Relaxed structures: F-43m ZnS(110) on P42/mnm CoF2(100)

3 cells of ZnS(110) on 4 of CoF2(100), with [1-1-2] along [001]; the film is strained by −0.4% and −3.3% in the plane and +1.7% along its normal. The learned potential PET-MAD placed the film on the substrate, for up to three pairs of terminations. DFT then relaxed up to 6 Å on each side of the interface, with the rest of the substrate held and the rest of the film rigid, and the same atoms of each slab alone.

The interface (32 Co, 64 F, 30 S and 30 Zn atoms), relaxed in r2SCAN+rVV10:
156
Lattice="6.3578 0 0 0 9.2633 0 0 0 50.4" pbc="T T F"
F 3.176 1.695 6.697
F 6.355 1.695 6.697
F 3.176 6.327 6.697
F 6.355 6.327 6.697
Co 1.587 2.273 7.652
Co 4.766 2.273 7.652
Co 1.587 6.904 7.652
Co 4.766 6.904 7.652
F 0 3.332 8.529
F 3.179 3.332 8.529
F 0 7.963 8.529
F 3.179 7.963 8.529
F 1.589 0.962 9.149
F 4.768 0.962 9.149
F 1.589 5.594 9.149
F 4.768 5.594 9.149
Co -0.001 0.003 10.029
Co 3.178 0.003 10.029
Co -0.001 4.634 10.029
Co 3.178 4.634 10.029
F 1.588 3.704 10.928
F 4.767 3.704 10.928
F 1.588 8.336 10.928
F 4.767 8.336 10.928
F 0 1.393 11.465
F 3.179 1.393 11.465
F 0 6.025 11.465
F 3.179 6.025 11.465
Co 1.589 2.316 12.37
Co 4.768 2.316 12.37
Co 1.589 6.947 12.37
Co 4.768 6.947 12.37
F 0 3.226 13.281
F 3.179 3.226 13.281
F 0 7.858 13.281
F 3.179 7.858 13.281
F 1.589 0.91 13.776
F 4.768 0.91 13.776
F 1.589 5.542 13.776
F 4.768 5.542 13.776
Co 0 0 14.686
Co 3.179 0 14.686
Co 0 4.632 14.686
Co 3.179 4.632 14.686
F 1.589 3.721 15.596
F 4.768 3.721 15.596
F 1.589 8.353 15.596
F 4.768 8.353 15.596
F 0 1.405 16.092
F 3.179 1.405 16.092
F 0 6.037 16.092
F 3.179 6.037 16.092
Co 1.589 2.316 17.002
Co 4.768 2.316 17.002
Co 1.589 6.947 17.002
Co 4.768 6.947 17.002
F 0 3.226 17.912
F 3.179 3.226 17.912
F 0 7.858 17.912
F 3.179 7.858 17.912
F 1.589 0.91 18.407
F 4.768 0.91 18.407
F 1.589 5.542 18.407
F 4.768 5.542 18.407
Co 0 0 19.318
Co 3.179 0 19.318
Co 0 4.632 19.318
Co 3.179 4.632 19.318
F 1.589 8.354 20.224
F 4.773 8.37 20.248
F 1.579 3.733 20.275
F 4.767 3.725 20.253
F 3.144 1.433 20.697
F 6.351 1.417 20.733
F 6.347 6.045 20.732
F 3.201 6.067 20.707
Co 4.733 2.28 21.647
Co 1.597 6.947 21.634
Co 1.562 2.29 21.691
Co 4.784 6.969 21.667
F 3.151 3.178 22.585
F 0.04 7.843 22.588
F 3.181 7.786 22.608
F 6.29 3.159 22.668
F 1.589 0.746 22.988
F 4.697 0.816 22.985
F 1.608 5.503 23
F 4.702 5.476 23.037
Co 6.348 0.163 23.898
Co 3.138 4.604 23.946
Co 6.268 4.677 23.997
Co 3.22 9.002 24.177
F 4.97 8.178 24.745
F 1.476 3.854 24.869
F 3.041 1.438 25
F 0.089 5.989 25.383
S 6.277 1.267 26.023
S 4.123 4.384 26.043
S 2.192 7.708 25.997
Zn 1.889 5.394 26.318
Zn 6.309 8.154 26.347
Zn 4.189 2.115 26.38
Zn 0.941 2.049 27.965
Zn 5.125 5.166 28.032
S 0.928 4.378 28.121
Zn 3.049 8.303 28.065
S 3.088 1.323 28.21
S 5.185 7.454 28.17
S 6.281 1.326 29.986
S 4.127 4.409 30.009
Zn 1.956 5.169 30.044
S 2.023 7.481 30.002
Zn 4.126 2.108 30.094
Zn 6.227 8.283 30.067
S 3.066 1.302 31.961
Zn 0.904 2.079 31.962
S 0.947 4.389 31.961
Zn 5.143 5.167 31.962
S 5.185 7.477 31.961
Zn 3.024 8.255 31.962
S 6.245 1.302 33.892
Zn 4.083 2.079 33.893
S 4.125 4.389 33.892
Zn 1.964 5.167 33.893
S 2.006 7.477 33.892
Zn 6.202 8.255 33.893
S 3.066 1.302 35.823
Zn 0.904 2.079 35.824
S 0.947 4.389 35.823
Zn 5.143 5.167 35.824
S 5.185 7.477 35.823
Zn 3.024 8.255 35.824
S 6.245 1.302 37.755
Zn 4.083 2.079 37.755
S 4.125 4.389 37.755
Zn 1.964 5.167 37.755
S 2.006 7.477 37.755
Zn 6.202 8.255 37.755
S 3.082 1.313 39.707
Zn 0.914 2.087 39.655
S 0.962 4.401 39.707
Zn 5.153 5.175 39.655
S 5.201 7.489 39.707
Zn 3.034 8.263 39.655
S 6.244 1.297 41.582
S 4.125 4.384 41.582
S 2.006 7.472 41.582
Zn 4.077 2.066 41.701
Zn 1.958 5.154 41.701
Zn 6.196 8.242 41.701
Zn 1.206 2.312 43.109
Zn 5.444 5.4 43.109
Zn 3.325 8.488 43.109
S 3.146 1.372 43.689
S 1.027 4.46 43.689
S 5.265 7.548 43.689

The strained slab of F-43m ZnS(110) alone (30 S and 30 Zn atoms), relaxed in r2SCAN+rVV10:
60
Lattice="6.3578 0 0 0 9.2633 0 0 0 30.72" pbc="T T F"
S 6.324 1.369 6.527
S 4.206 4.457 6.527
S 2.086 7.544 6.528
Zn 4.382 2.309 7.107
Zn 2.264 5.396 7.106
Zn 0.145 8.484 7.107
Zn 0.895 2.066 8.517
Zn 5.134 5.154 8.517
Zn 3.015 8.241 8.517
S 3.062 1.296 8.639
S 0.944 4.385 8.639
S 5.183 7.471 8.639
S 6.257 1.315 10.514
S 4.138 4.401 10.514
S 2.019 7.49 10.514
Zn 4.091 2.088 10.563
Zn 1.972 5.176 10.564
Zn 6.209 8.264 10.564
S 3.061 1.301 12.465
Zn 0.899 2.078 12.466
S 0.941 4.388 12.465
Zn 5.138 5.166 12.466
S 5.18 7.476 12.465
Zn 3.018 8.254 12.466
S 6.239 1.301 14.396
Zn 4.078 2.078 14.397
S 4.12 4.388 14.396
Zn 1.959 5.166 14.397
S 2.001 7.476 14.396
Zn 6.197 8.254 14.397
S 3.061 1.301 16.327
Zn 0.899 2.078 16.328
S 0.941 4.388 16.327
Zn 5.138 5.166 16.328
S 5.18 7.476 16.327
Zn 3.018 8.254 16.328
S 6.239 1.301 18.258
Zn 4.078 2.078 18.259
S 4.12 4.388 18.258
Zn 1.959 5.166 18.259
S 2.001 7.476 18.258
Zn 6.197 8.254 18.259
S 3.077 1.312 20.211
Zn 0.909 2.087 20.158
S 0.957 4.4 20.211
Zn 5.148 5.174 20.158
S 5.196 7.487 20.211
Zn 3.029 8.262 20.158
S 6.239 1.296 22.085
S 4.12 4.383 22.085
S 2.001 7.471 22.085
Zn 4.072 2.065 22.205
Zn 1.953 5.153 22.205
Zn 6.191 8.241 22.205
Zn 1.201 2.311 23.613
Zn 5.439 5.399 23.613
Zn 3.32 8.487 23.613
S 3.141 1.371 24.193
S 1.021 4.459 24.193
S 5.26 7.547 24.193
